Relaxed structures: P63/m Si3N4(0001) on F-43m BeSe(111)A

1 cell of Si3N4(0001) on 4 of BeSe(111)A, with [2-1-10] along [10-1]; the film is strained by −4.0% and −4.0% in the plane and +2.3% along its normal. The learned potential PET-MAD placed the film on the substrate, for up to three pairs of terminations. DFT then relaxed up to 6 Å on each side of the interface, with the rest of the substrate held and the rest of the film rigid, and the same atoms of each slab alone.

The interface (32 Be, 52 N, 32 Se and 39 Si atoms), relaxed in r2SCAN+rVV10:
155
Lattice="7.291 0 0 3.6455 6.3142 0 0 0 56" pbc="T T F"
Be 1.828 3.153 7.299
Se 5.47 1.049 7.364
Se 1.827 1.054 7.397
Se 3.643 4.205 7.398
Se 7.3 4.203 7.397
Be 3.772 2.031 8.267
Be 7.172 2.031 8.264
Be 5.473 5.257 8.338
Be 9.114 5.4 8.267
Se 3.65 2.103 10.497
Se 7.291 2.102 10.493
Se 5.47 5.261 10.514
Se 9.116 5.264 10.497
Be 3.667 0.012 11.238
Be 7.273 0.012 11.238
Be 5.471 3.134 11.238
Be 1.823 3.156 11.232
Se 0 0 13.462
Se 3.646 0 13.462
Se 1.823 3.157 13.462
Se 5.468 3.157 13.462
Be 1.823 1.052 14.206
Be 5.468 1.052 14.206
Be 3.646 4.209 14.206
Be 7.291 4.209 14.206
Se 1.823 1.052 16.439
Se 5.468 1.052 16.439
Se 3.646 4.209 16.439
Se 7.291 4.209 16.439
Be 3.646 2.105 17.183
Be 7.291 2.105 17.183
Be 5.468 5.262 17.183
Be 9.114 5.262 17.183
Se 3.646 2.105 19.415
Se 7.291 2.105 19.415
Se 5.468 5.262 19.415
Se 9.114 5.262 19.415
Be 0 0 20.159
Be 3.646 0 20.159
Be 1.823 3.157 20.159
Be 5.468 3.157 20.159
Se 0 0 22.392
Se 3.646 0 22.392
Se 1.823 3.157 22.392
Se 5.468 3.157 22.392
Be 1.823 1.052 23.136
Be 5.468 1.052 23.136
Be 3.646 4.209 23.136
Be 7.291 4.209 23.136
Se 5.435 0.99 25.353
Se 1.791 1.109 25.354
Se 3.716 4.204 25.353
Se 7.292 4.206 25.4
Be 3.648 2.1 26.123
Be 7.197 2.069 26.079
Be 9.191 5.191 26.08
Be 5.489 5.357 26.081
Se 3.65 2.094 28.282
Se 6.927 2.15 28.337
Se 9.252 4.901 28.336
Se 5.708 5.54 28.337
Be 4.056 0.024 29.068
Be 1.654 2.775 29.068
Be 5.241 3.479 29.069
N 8.665 2.422 30.624
N 5.076 3.9 30.625
N 3.65 6.302 30.622
N 8.148 6.271 30.624
Si 7.194 1.663 30.661
Si 9.542 5.377 30.659
Si 5.152 5.554 30.66
Si 3.834 0.43 32.096
N 3.651 2.094 32.121
N 6.343 2.056 32.096
Si 2.119 2.765 32.096
Si 5 3.084 32.098
N 9.628 4.442 32.093
N 5.918 6.096 32.094
Si 7.081 1.651 33.597
N 8.616 2.356 33.578
N 5.045 3.977 33.58
Si 9.611 5.284 33.594
Si 5.199 5.659 33.596
N 3.651 6.303 33.621
N 8.231 6.26 33.577
Si 3.884 0.428 35.069
N 3.653 2.093 35.075
N 6.331 2.112 35.071
Si 2.095 2.723 35.069
Si 4.979 3.127 35.072
N 9.588 4.402 35.066
N 5.973 6.08 35.069
Si 9.621 5.263 36.55
Si 7.062 1.652 36.555
N 8.613 2.326 36.552
N 5.02 3.997 36.555
Si 5.212 5.677 36.554
N 3.651 6.301 36.554
N 8.261 6.27 36.55
Si 3.89 0.43 38.034
N 3.656 2.094 38.037
N 6.337 2.123 38.039
Si 2.095 2.717 38.036
Si 4.978 3.131 38.039
N 9.578 4.399 38.034
N 5.983 6.07 38.038
Si 7.062 1.652 39.524
N 8.613 2.326 39.52
N 5.02 3.997 39.524
Si 9.621 5.263 39.518
Si 5.212 5.677 39.522
N 3.651 6.301 39.522
N 8.261 6.27 39.519
Si 3.89 0.43 41.003
N 3.656 2.094 41.005
N 6.337 2.123 41.008
Si 2.095 2.717 41.005
Si 4.978 3.131 41.008
N 9.578 4.399 41.003
N 5.983 6.07 41.007
Si 7.062 1.652 42.492
N 8.613 2.326 42.489
N 5.02 3.997 42.492
Si 9.621 5.263 42.487
Si 5.212 5.677 42.491
N 3.651 6.301 42.491
N 8.261 6.27 42.487
Si 3.885 0.427 43.979
N 3.654 2.092 43.984
N 6.326 2.106 43.962
Si 2.094 2.723 43.981
Si 4.98 3.127 43.982
N 9.595 4.401 43.959
N 5.97 6.09 43.96
Si 7.095 1.66 45.416
Si 9.597 5.29 45.413
Si 5.2 5.643 45.414
N 3.651 6.302 45.396
N 8.605 2.415 45.486
N 5.103 3.958 45.486
N 8.187 6.218 45.483
N 6.298 1.935 46.92
N 9.756 4.462 46.917
N 5.836 6.195 46.918
Si 3.824 0.418 47.017
N 3.655 2.093 46.95
Si 2.118 2.779 47.018
Si 5.018 3.081 47.018
Si 7.316 1.644 48.228
Si 5.081 5.459 48.229
Si 9.498 5.489 48.226
N 8.648 2.486 48.487
N 5.146 3.885 48.489
N 8.099 6.215 48.487
N 3.651 6.301 48.748

The strained slab of P63/m Si3N4(0001) alone (52 N and 39 Si atoms), relaxed in r2SCAN+rVV10:
91
Lattice="7.291 0 0 3.6455 6.3142 0 0 0 32" pbc="T T F"
N 3.654 6.298 6.752
N 8.636 2.482 7.027
N 5.15 3.891 7.028
N 8.112 6.207 7.026
Si 7.303 1.637 7.277
Si 5.084 5.467 7.277
Si 9.51 5.474 7.275
Si 3.828 0.412 8.494
N 3.654 2.088 8.542
Si 2.115 2.776 8.494
Si 5.02 3.077 8.496
N 6.308 1.944 8.598
N 9.743 4.458 8.595
N 5.847 6.177 8.597
N 8.61 2.401 10.03
N 5.095 3.954 10.032
N 8.195 6.223 10.029
Si 7.096 1.653 10.102
Si 9.602 5.287 10.099
Si 5.201 5.64 10.101
N 3.654 6.298 10.117
Si 3.887 0.422 11.534
N 3.656 2.088 11.534
Si 2.096 2.719 11.534
Si 4.983 3.123 11.537
N 6.329 2.099 11.56
N 9.601 4.396 11.555
N 5.972 6.084 11.557
Si 7.065 1.647 13.034
N 8.617 2.321 13.03
N 5.023 3.992 13.033
Si 9.625 5.258 13.028
Si 5.215 5.672 13.032
N 3.654 6.296 13.032
N 8.264 6.265 13.028
Si 3.893 0.425 14.513
N 3.659 2.088 14.515
N 6.34 2.118 14.518
Si 2.098 2.712 14.514
Si 4.981 3.126 14.518
N 9.582 4.393 14.512
N 5.986 6.065 14.517
Si 7.065 1.647 16.002
N 8.617 2.321 15.999
N 5.023 3.992 16.002
Si 9.625 5.258 15.996
Si 5.215 5.672 16
N 3.654 6.296 16
N 8.264 6.265 15.997
Si 3.893 0.425 17.481
N 3.659 2.088 17.484
N 6.34 2.118 17.486
Si 2.098 2.712 17.483
Si 4.981 3.126 17.486
N 9.582 4.393 17.481
N 5.986 6.065 17.485
Si 7.065 1.647 18.971
N 8.617 2.321 18.967
N 5.023 3.992 18.971
Si 9.625 5.258 18.965
Si 5.215 5.672 18.969
N 3.654 6.296 18.969
N 8.264 6.265 18.965
N 6.33 2.101 20.44
N 9.599 4.396 20.437
N 5.974 6.085 20.439
Si 3.888 0.422 20.457
N 3.657 2.087 20.462
Si 2.098 2.718 20.459
Si 4.983 3.122 20.46
Si 7.098 1.655 21.894
Si 9.6 5.285 21.892
Si 5.204 5.638 21.892
N 3.655 6.297 21.875
N 8.608 2.409 21.964
N 5.107 3.953 21.964
N 8.19 6.213 21.962
N 6.301 1.93 23.398
N 3.658 2.088 23.428
N 9.759 4.457 23.396
N 5.84 6.19 23.396
Si 3.827 0.413 23.495
Si 2.122 2.774 23.497
Si 5.021 3.076 23.497
Si 7.319 1.639 24.706
Si 5.084 5.454 24.707
Si 9.501 5.484 24.704
N 8.651 2.481 24.965
N 5.149 3.88 24.967
N 8.102 6.21 24.966
N 3.654 6.296 25.227

The interface (32 Be, 52 N, 32 Se and 39 Si atoms), relaxed in r2SCAN+rVV10:
155
Lattice="7.291 0 0 3.6455 6.3142 0 0 0 56" pbc="T T F"
Se 1.846 1.063 6.83
Se 5.451 1.058 6.824
Se 3.643 4.186 6.824
Be 3.651 2.104 7.692
Be 9.51 5.487 7.749
Be 7.292 1.642 7.751
Be 5.066 5.489 7.751
Se 3.647 2.105 9.926
Se 7.293 2.123 9.9
Se 5.487 5.253 9.902
Se 9.098 5.252 9.898
Be 3.647 0.022 10.648
Be 1.843 3.148 10.649
Be 5.451 3.147 10.648
Be 0 0 10.654
Se 0 0 12.876
Se 3.646 0 12.876
Se 1.823 3.157 12.876
Se 5.468 3.157 12.876
Be 1.823 1.052 13.62
Be 5.468 1.052 13.62
Be 3.646 4.209 13.62
Be 7.291 4.209 13.62
Se 1.823 1.052 15.852
Se 5.468 1.052 15.852
Se 3.646 4.209 15.852
Se 7.291 4.209 15.852
Be 3.646 2.105 16.596
Be 7.291 2.105 16.596
Be 5.468 5.262 16.596
Be 9.114 5.262 16.596
Se 3.646 2.105 18.829
Se 7.291 2.105 18.829
Se 5.468 5.262 18.829
Se 9.114 5.262 18.829
Be 0 0 19.573
Be 3.646 0 19.573
Be 1.823 3.157 19.573
Be 5.468 3.157 19.573
Se 0 0 21.805
Se 3.646 0 21.805
Se 1.823 3.157 21.805
Se 5.468 3.157 21.805
Be 1.823 1.052 22.549
Be 5.468 1.052 22.549
Be 3.646 4.209 22.549
Be 7.291 4.209 22.549
Se 7.337 4.246 24.732
Se 5.456 1.017 24.827
Se 1.779 1.05 24.751
Se 3.646 4.231 24.84
Be 3.62 2.096 25.103
Be 7.239 2.197 25.496
Be 5.553 5.247 25.516
Be 9.093 5.223 25.746
Se 7.493 2.267 27.573
Se 5.753 5.354 27.645
Be 0.182 0.125 28.065
Se 9.36 5.196 28.057
Be 6.009 3.444 28.74
Se 4.192 2.108 28.877
Be 4.474 0.027 29.517
Be 2.483 3.628 29.837
Se 1.198 0.582 29.851
N 6.195 3.782 30.575
Si 4.754 2.851 31.025
Si 7.923 3.208 30.968
N 7.61 6.034 31.021
N 3.471 3.897 31.109
Si 6.023 5.454 31.121
N 7.546 1.515 31.169
Si 4.657 0.236 32.504
N 4.852 1.94 32.484
Si 7.549 0.603 32.608
N 8.449 3.634 32.591
Si 2.735 4.267 32.581
N 5.263 5.865 32.597
N 9.851 5.934 32.614
Si 4.855 2.765 34.024
N 3.487 3.752 34.049
N 6.191 3.785 34.033
N 7.527 6.178 34.025
N 7.609 1.479 34.076
Si 7.754 3.163 34.06
Si 6.001 5.455 34.08
Si 4.654 0.219 35.524
Si 7.537 0.614 35.55
N 4.855 1.899 35.518
N 8.516 3.589 35.542
Si 2.79 4.233 35.539
N 5.245 5.911 35.547
N 9.856 5.899 35.546
N 7.579 1.488 37.022
Si 4.89 2.753 37.017
Si 7.771 3.168 37.021
N 3.529 3.761 37.017
N 6.21 3.792 37.021
Si 5.975 5.457 37.023
N 7.527 6.131 37.019
Si 4.654 0.207 38.503
Si 7.537 0.622 38.506
N 4.846 1.889 38.501
N 8.542 3.561 38.506
Si 2.803 4.235 38.502
N 5.251 5.927 38.506
N 9.861 5.898 38.504
N 7.579 1.488 39.991
Si 4.89 2.753 39.985
Si 7.771 3.168 39.989
N 3.529 3.761 39.986
N 6.21 3.792 39.989
Si 5.975 5.457 39.991
N 7.527 6.131 39.987
Si 4.654 0.207 41.472
Si 7.537 0.622 41.475
N 4.846 1.889 41.47
N 8.542 3.561 41.474
Si 2.803 4.235 41.47
N 5.251 5.927 41.475
N 9.861 5.898 41.472
N 7.579 1.488 42.959
Si 4.89 2.753 42.954
Si 7.771 3.168 42.958
N 3.529 3.761 42.955
N 6.21 3.792 42.958
Si 5.975 5.457 42.96
N 7.527 6.131 42.956
Si 4.654 0.214 44.448
Si 7.539 0.618 44.449
N 4.864 1.892 44.426
N 8.53 3.58 44.428
Si 2.799 4.232 44.446
N 5.24 5.911 44.429
N 9.859 5.897 44.451
Si 4.865 2.78 45.881
Si 7.76 3.134 45.881
N 6.211 3.793 45.863
Si 6.008 5.465 45.883
N 7.663 1.449 45.953
N 3.455 3.709 45.951
N 7.519 6.219 45.953
N 5.024 1.953 47.385
N 8.396 3.686 47.385
N 5.212 5.74 47.387
N 9.86 5.897 47.417
Si 4.678 0.27 47.486
Si 7.577 0.572 47.485
Si 2.737 4.223 47.484
Si 7.64 2.95 48.696
Si 4.766 2.979 48.693
Si 6.229 5.449 48.695
N 7.705 1.375 48.956
N 3.367 3.705 48.955
N 7.562 6.291 48.954
N 6.21 3.792 49.216
